Relaxed crystal structures

SrSiF6 (R-3), relaxed in HSEsol:
{"group": "R-3", "cell": {"a": 5.583, "c": 14.093}, "sites": [["Sr", "3a", 0, 0, 0], ["Si", "3b", 0, 0, 0.5], ["F", "18f", 0.2745, 0.3966, 0.0978]]}
